Relaxed structures from a DFT study of gaseous SnH2(NMe3); name: dihydrido(trimethylamine)tin

They can include metastable forms and fragments. An ion may have rearranged or come apart. Learned potentials proposed many of the starting structures.

The neutral form of SnH2(NMe3) (3 C, 11 H, 1 N and 1 Sn atoms, singlet), relaxed in ωB97X-D3(BJ):
16
pbc="F F F"
Sn 1.235 1.664 1.096
H 1.848 2.017 -0.531
H -0.225 2.642 0.858
C -0.948 -0.567 1.078
N 0.031 -0.094 0.089
C -0.652 0.357 -1.133
C 1 -1.154 -0.227
H -1.53 -1.42 0.684
H -1.634 0.255 1.328
H -0.424 -0.878 1.993
H -1.341 1.172 -0.881
H -1.213 -0.476 -1.597
H 0.093 0.74 -1.842
H 0.497 -2.031 -0.673
H 1.744 -0.763 -0.935
H 1.518 -1.463 0.692

The cation of SnH2(NMe3) (3 C, 11 H, 1 N and 1 Sn atoms, charge +1, doublet), relaxed in ωB97X-D3(BJ):
16
pbc="F F F"
Sn 1.303 1.76 -0.181
H 1.888 1.431 -1.753
H 0.078 2.944 -0.054
C -0.61 0.016 1.426
N 0.052 -0.044 0.095
C -0.973 -0.061 -0.984
C 0.91 -1.256 0.002
H -1.25 -0.87 1.563
H -1.229 0.921 1.489
H 0.153 0.036 2.217
H -1.596 0.842 -0.916
H -1.613 -0.95 -0.874
H -0.477 -0.094 -1.964
H 0.291 -2.159 0.119
H 1.405 -1.282 -0.979
H 1.669 -1.233 0.796

The anion of SnH2(NMe3) (3 C, 11 H, 1 N and 1 Sn atoms, charge -1, doublet), relaxed in ωB97X-D3(BJ):
16
pbc="F F F"
Sn 1.475 3.089 -2.513
H 0.088 2.848 -1.396
H 2.075 1.43 -2.162
C -0.824 -1.524 1.307
N 0.072 -0.889 0.364
C 0.698 0.293 0.941
C -0.612 -0.558 -0.879
H -1.673 -0.865 1.607
H -0.276 -1.805 2.222
H -1.249 -2.442 0.867
H 1.297 0.004 1.821
H -0.05 1.053 1.258
H 1.354 0.771 0.199
H -1.471 0.13 -0.716
H 0.083 -0.055 -1.567
H -0.988 -1.48 -1.353

The neutral form of SnH(NMe3) (3 C, 10 H, 1 N and 1 Sn atoms, doublet), relaxed in ωB97X-D3(BJ):
15
pbc="F F F"
Sn -0.515 -1.36 2.044
H 1.227 -1.712 1.945
C -1.414 0.55 -0.284
N -0.127 -0.045 0.104
C 0.384 -0.913 -0.965
C 0.85 1.004 0.428
H -1.305 1.179 -1.186
H -1.796 1.166 0.543
H -2.14 -0.25 -0.486
H -0.342 -1.714 -1.164
H 1.327 -1.371 -0.638
H 0.555 -0.337 -1.894
H 1.038 1.652 -0.449
H 0.467 1.617 1.256
H 1.79 0.535 0.747

The cation of SnH(NMe3) (3 C, 10 H, 1 N and 1 Sn atoms, charge +1, singlet), relaxed in ωB97X-D3(BJ):
15
pbc="F F F"
Sn 2.172 -1.005 0.365
H 1.573 -2.254 -0.715
C -0.888 -0.905 0.566
N 0.17 0.019 0.091
C 0.149 1.276 0.881
C -0.003 0.316 -1.352
H -1.877 -0.425 0.487
H -0.71 -1.162 1.622
H -0.88 -1.819 -0.043
H -0.82 1.785 0.758
H 0.303 1.047 1.945
H 0.952 1.943 0.538
H 0.823 0.954 -1.702
H -0.951 0.852 -1.519
H -0.013 -0.622 -1.923

The anion of SnH(NMe3) (3 C, 10 H, 1 N and 1 Sn atoms, charge -1, triplet), relaxed in ωB97X-D3(BJ):
15
pbc="F F F"
Sn 3.342 -2.112 2.034
H 1.573 -1.896 2.328
C -1.339 1.003 -1.05
N -0.73 0.183 -0.025
C -0.171 -1.039 -0.584
C 0.279 0.924 0.718
H -0.608 1.345 -1.82
H -1.797 1.898 -0.598
H -2.132 0.436 -1.567
H -0.972 -1.637 -1.05
H 0.302 -1.632 0.213
H 0.606 -0.835 -1.355
H 1.096 1.301 0.061
H -0.187 1.789 1.22
H 0.738 0.273 1.476
